Relaxed structures from a DFT study of gaseous ZrF(NH2); name: amidofluorozirconium

They can include metastable forms and fragments. An ion may have rearranged or come apart. Learned potentials proposed many of the starting structures.

The neutral form of ZrF(NH2) (1 F, 2 H, 1 N and 1 Zr atoms, triplet), relaxed in ωB97X-D3(BJ):
5
pbc="F F F"
Zr -0.004 -0.252 -1.215
F -1.152 0.816 -2.336
N 0.308 -0.185 0.793
H -0.119 0.414 1.487
H 0.966 -0.793 1.272

The cation of ZrF(NH2) (1 F, 2 H, 1 N and 1 Zr atoms, charge +1, doublet), relaxed in ωB97X-D3(BJ):
5
pbc="F F F"
Zr 0.078 -0.359 -1.293
F -1.184 0.891 -1.803
N 0.339 -0.229 0.639
H -0.182 0.446 1.194
H 0.949 -0.749 1.264

The anion of ZrF(NH2) (1 F, 2 H, 1 N and 1 Zr atoms, charge -1, doublet), relaxed in ωB97X-D3(BJ):
5
pbc="F F F"
Zr -0.517 0.299 -1.022
F -0.765 -0.709 -2.699
N 0.301 0.091 0.867
H 0.188 0.925 1.447
H 0.794 -0.605 1.407
